Relaxed structures: I41/a ZrGeO4(001) on P21/m HfS3(001)

3 cells of ZrGeO4(001) on 4 of HfS3(001), with [110] along [010]; the film is strained by +4.3% and −1.3% in the plane and −1.1% along its normal. The learned potential PET-MAD placed the film on the substrate, for up to three pairs of terminations. DFT then relaxed up to 6 Å on each side of the interface, with the rest of the substrate held and the rest of the film rigid, and the same atoms of each slab alone.

The interface (21 Ge, 24 Hf, 84 O, 72 S and 21 Zr atoms), relaxed in r2SCAN+rVV10:
222
Lattice="-7.1818 0 0 -3.5909 -10.1914 0 0 0 57.6" pbc="T T F"
S -9.88 -8.275 7.034
S -6.289 -8.275 7.034
S -6.282 -5.255 7.024
S -2.692 -5.255 7.024
S -6.289 -3.179 7.034
S -2.698 -3.179 7.034
S -6.282 -0.159 7.024
S -2.692 -0.159 7.024
Hf -8.081 -9.314 8.583
Hf -4.49 -9.314 8.583
Hf -8.081 -4.219 8.583
Hf -4.49 -4.219 8.583
S -8.081 -6.766 9.484
S -4.49 -6.766 9.484
S -4.49 -1.671 9.484
S -0.899 -1.671 9.484
S -9.876 -9.317 10.431
S -6.285 -9.317 10.431
S -6.285 -4.221 10.431
S -2.694 -4.221 10.431
Hf -6.284 -6.768 11.329
Hf -2.693 -6.768 11.329
Hf -6.284 -1.672 11.329
Hf -2.693 -1.672 11.329
S -8.079 -7.812 12.874
S -4.489 -7.812 12.874
S -8.079 -5.739 12.889
S -4.489 -5.739 12.889
S -8.079 -2.716 12.874
S -4.489 -2.716 12.874
S -4.489 -0.643 12.889
S -0.898 -0.643 12.889
S -9.875 -9.167 15.932
S -6.284 -9.167 15.932
S -6.284 -7.094 15.947
S -2.693 -7.094 15.947
S -6.284 -4.071 15.932
S -2.693 -4.071 15.932
S -6.284 -1.998 15.947
S -2.693 -1.998 15.947
Hf -8.079 -8.138 17.492
Hf -4.489 -8.138 17.492
Hf -8.079 -3.042 17.492
Hf -4.489 -3.042 17.492
S -8.079 -5.589 18.394
S -4.489 -5.589 18.394
S -4.489 -0.493 18.394
S -0.898 -0.493 18.394
S -9.875 -8.138 19.346
S -6.284 -8.138 19.346
S -6.284 -3.043 19.346
S -2.693 -3.043 19.346
Hf -6.284 -5.589 20.247
Hf -2.693 -5.589 20.247
Hf -6.284 -0.494 20.247
Hf -2.693 -0.494 20.247
S -8.079 -9.656 21.808
S -4.489 -9.656 21.808
S -8.08 -6.633 21.793
S -4.489 -6.633 21.793
S -8.079 -4.561 21.808
S -4.489 -4.561 21.808
S -4.489 -1.538 21.793
S -0.898 -1.538 21.793
S -9.875 -7.988 24.85
S -6.284 -7.988 24.85
S -6.284 -5.915 24.866
S -2.693 -5.915 24.866
S -6.284 -2.892 24.85
S -2.693 -2.892 24.85
S -6.284 -0.819 24.866
S -2.693 -0.819 24.866
Hf -8.079 -6.959 26.411
Hf -4.489 -6.959 26.411
Hf -4.489 -1.863 26.411
Hf -0.898 -1.863 26.411
S -8.077 -9.497 27.31
S -4.492 -9.501 27.312
S -8.082 -4.42 27.311
S -4.486 -4.416 27.312
S -6.284 -1.864 28.249
S -6.285 -6.958 28.28
S -2.692 -6.96 28.28
S -2.693 -1.864 28.252
Hf -9.876 -9.507 29.164
Hf -6.284 -9.496 29.171
Hf -6.284 -4.41 29.164
Hf -2.694 -4.421 29.171
S -8.083 -3.331 30.629
S -4.486 -0.396 30.628
S -4.487 -3.336 30.662
S -0.901 -0.391 30.659
S -8.097 -8.522 30.805
S -4.475 -8.51 30.788
S -8.062 -5.397 30.805
S -4.502 -5.409 30.787
O -6.157 -7.081 33.229
O -2.826 -6.846 33.229
O -2.565 -3.68 33.24
O -6.419 -3.453 33.232
O -6.155 -0.284 33.231
O -2.828 -0.056 33.24
Ge -6.287 -8.66 34.008
Ge -2.696 -5.268 34.008
Ge -6.287 -1.868 34.007
Zr -9.876 -8.656 34.17
Zr -6.289 -5.272 34.17
Zr -2.696 -1.868 34.188
O -4.705 -8.895 34.87
O -7.868 -8.43 34.873
O -8.297 -5.497 34.874
O -4.278 -5.032 34.869
O -4.708 -2.101 34.869
O -0.685 -1.635 34.869
O -9.682 -10.038 35.895
O -2.893 -7.285 35.895
O -6.091 -6.643 35.895
O -6.484 -3.889 35.896
O -2.5 -3.243 35.901
O -2.893 -0.493 35.902
Ge -4.492 -6.964 36.633
Ge -8.081 -3.568 36.637
Ge -4.494 -0.168 36.637
Zr -8.083 -6.964 36.709
Zr -4.494 -3.569 36.709
Zr -0.898 -0.167 36.709
O -7.722 -8.877 37.546
O -4.853 -8.446 37.544
O -4.131 -5.481 37.544
O -8.444 -5.05 37.546
O -7.721 -2.083 37.544
O -4.854 -1.653 37.544
O -10.237 -10.138 38.453
O -9.52 -7.187 38.455
O -6.646 -6.74 38.453
O -5.929 -3.79 38.455
O -3.055 -3.343 38.453
O -2.339 -0.393 38.455
Zr -6.287 -8.662 39.305
Zr -2.696 -5.265 39.305
Zr -6.287 -1.868 39.305
Ge -9.879 -8.663 39.378
Ge -6.288 -5.265 39.378
Ge -2.697 -1.868 39.378
O -8.314 -8.991 40.181
O -4.263 -8.341 40.182
O -4.723 -5.594 40.181
O -7.854 -4.944 40.182
O -1.132 -2.197 40.181
O -4.263 -1.547 40.182
O -6.059 -10.041 41.061
O -6.518 -7.292 41.062
O -2.469 -6.644 41.061
O -2.927 -3.895 41.062
O -6.059 -3.247 41.061
O -6.518 -0.498 41.062
Ge -8.083 -6.965 41.865
Zr -4.492 -6.964 41.938
Zr -8.083 -3.567 41.938
Ge -4.493 -3.568 41.865
Zr -4.492 -0.17 41.938
Ge -0.902 -0.171 41.865
O -4.135 -8.887 42.789
O -8.441 -8.44 42.789
O -7.725 -5.49 42.789
O -4.85 -5.042 42.789
O -4.135 -2.093 42.789
O -1.259 -1.645 42.789
O -6.646 -10.138 43.671
O -5.929 -7.187 43.673
O -3.055 -6.74 43.671
O -2.339 -3.79 43.673
O -6.646 -3.343 43.671
O -5.929 -0.393 43.673
Zr -9.878 -8.662 44.523
Zr -6.287 -5.265 44.523
Zr -2.696 -1.868 44.523
Ge -6.288 -8.663 44.595
Ge -2.697 -5.265 44.595
Ge -6.288 -1.868 44.595
O -4.723 -8.991 45.399
O -7.854 -8.341 45.4
O -8.314 -5.594 45.399
O -4.263 -4.944 45.4
O -4.723 -2.197 45.399
O -0.672 -1.547 45.4
O -9.669 -10.038 46.297
O -2.912 -7.295 46.299
O -6.078 -6.641 46.297
O -6.503 -3.897 46.299
O -2.487 -3.244 46.297
O -2.912 -0.5 46.299
Ge -4.495 -6.968 47.075
Ge -8.086 -3.571 47.075
Ge -4.495 -0.174 47.075
Zr -8.085 -6.968 47.163
Zr -4.494 -3.57 47.163
Zr -0.903 -0.173 47.163
O -7.718 -8.876 47.962
O -4.868 -8.457 47.959
O -4.127 -5.478 47.962
O -8.459 -5.06 47.959
O -7.718 -2.081 47.962
O -4.868 -1.663 47.959
O -10.182 -10.157 48.971
O -9.586 -7.177 48.972
O -6.591 -6.76 48.971
O -5.996 -3.78 48.972
O -3 -3.362 48.971
O -2.405 -0.382 48.972
Zr -6.293 -8.668 49.68
Zr -2.702 -5.271 49.68
Zr -6.293 -1.873 49.68
Ge -9.883 -8.667 49.932
Ge -6.292 -5.27 49.932
Ge -2.701 -1.872 49.932
O -8.225 -8.81 50.602
O -4.362 -8.526 50.598
O -4.634 -5.413 50.602
O -7.953 -5.129 50.598
O -1.043 -2.016 50.602
O -4.362 -1.732 50.598

The strained slab of I41/a ZrGeO4(001) alone (21 Ge, 84 O and 21 Zr atoms), relaxed in r2SCAN+rVV10:
126
Lattice="-7.1818 0 0 -3.5909 -10.1914 0 0 0 30.72" pbc="T T F"
O -6.16 -7.073 6.67
O -2.827 -6.854 6.67
O -2.57 -3.676 6.67
O -6.418 -3.456 6.67
O -6.16 -0.279 6.67
O -2.827 -0.059 6.67
Ge -6.289 -8.662 7.439
Ge -2.699 -5.265 7.439
Ge -6.289 -1.868 7.439
Zr -9.88 -8.662 7.627
Zr -6.289 -5.265 7.627
Zr -2.698 -1.868 7.627
O -4.712 -8.892 8.315
O -7.867 -8.432 8.315
O -8.303 -5.495 8.314
O -4.276 -5.035 8.315
O -4.712 -2.098 8.314
O -0.685 -1.638 8.315
O -9.684 -10.036 9.348
O -2.894 -7.287 9.348
O -6.094 -6.639 9.348
O -6.485 -3.89 9.348
O -2.503 -3.241 9.348
O -2.894 -0.493 9.348
Ge -4.494 -6.962 10.084
Ge -8.085 -3.565 10.084
Ge -4.494 -0.168 10.084
Zr -8.085 -6.962 10.156
Zr -4.494 -3.565 10.156
Zr -0.903 -0.168 10.156
O -7.724 -8.876 10.994
O -4.855 -8.446 10.994
O -4.134 -5.479 10.994
O -8.445 -5.048 10.994
O -7.724 -2.081 10.994
O -4.854 -1.651 10.994
O -10.239 -10.136 11.902
O -9.523 -7.185 11.904
O -6.648 -6.739 11.902
O -5.932 -3.788 11.904
O -3.057 -3.342 11.902
O -2.341 -0.391 11.904
Ge -9.881 -8.661 12.826
Zr -6.289 -8.66 12.754
Ge -6.29 -5.264 12.826
Zr -2.698 -5.263 12.754
Zr -6.289 -1.866 12.754
Ge -2.699 -1.866 12.826
O -8.316 -8.989 13.63
O -4.265 -8.34 13.631
O -4.725 -5.592 13.63
O -7.856 -4.942 13.631
O -1.134 -2.195 13.63
O -4.265 -1.545 13.631
O -6.062 -10.039 14.51
O -6.52 -7.29 14.511
O -2.471 -6.642 14.51
O -2.929 -3.893 14.511
O -6.062 -3.245 14.51
O -6.52 -0.496 14.511
Ge -8.085 -6.963 15.314
Ge -4.495 -3.566 15.314
Ge -0.904 -0.169 15.314
Zr -4.494 -6.963 15.386
Zr -8.085 -3.566 15.386
Zr -4.494 -0.168 15.386
O -4.137 -8.886 16.238
O -8.443 -8.438 16.238
O -7.728 -5.489 16.238
O -4.852 -5.041 16.238
O -4.137 -2.091 16.238
O -1.262 -1.643 16.238
O -6.648 -10.136 17.12
O -5.932 -7.185 17.122
O -3.057 -6.739 17.12
O -2.341 -3.788 17.122
O -6.648 -3.342 17.12
O -5.932 -0.391 17.122
Zr -9.88 -8.66 17.972
Ge -6.29 -8.661 18.044
Zr -6.289 -5.263 17.972
Ge -2.699 -5.264 18.044
Ge -6.29 -1.866 18.044
Zr -2.698 -1.866 17.972
O -4.725 -8.989 18.848
O -7.856 -8.34 18.849
O -8.316 -5.592 18.848
O -4.265 -4.942 18.849
O -4.725 -2.195 18.848
O -0.674 -1.545 18.849
O -9.671 -10.036 19.746
O -2.914 -7.293 19.747
O -6.08 -6.639 19.746
O -6.505 -3.896 19.747
O -2.489 -3.242 19.746
O -2.914 -0.499 19.747
Ge -4.497 -6.966 20.524
Ge -8.088 -3.569 20.524
Ge -4.497 -0.172 20.524
Zr -8.087 -6.966 20.612
Zr -4.496 -3.569 20.612
Zr -0.905 -0.172 20.612
O -7.72 -8.874 21.411
O -4.87 -8.455 21.408
O -4.129 -5.477 21.411
O -8.461 -5.058 21.408
O -7.72 -2.08 21.411
O -4.871 -1.661 21.408
O -10.184 -10.155 22.42
O -9.589 -7.175 22.421
O -6.593 -6.758 22.42
O -5.998 -3.778 22.421
O -3.002 -3.361 22.42
O -2.407 -0.381 22.421
Zr -6.296 -8.666 23.129
Zr -2.705 -5.269 23.129
Zr -6.295 -1.872 23.129
Ge -9.885 -8.665 23.381
Ge -6.294 -5.268 23.381
Ge -2.704 -1.871 23.381
O -4.364 -8.524 24.047
O -7.955 -5.127 24.047
O -4.364 -1.73 24.047
O -8.227 -8.808 24.051
O -4.637 -5.411 24.051
O -1.046 -2.014 24.051
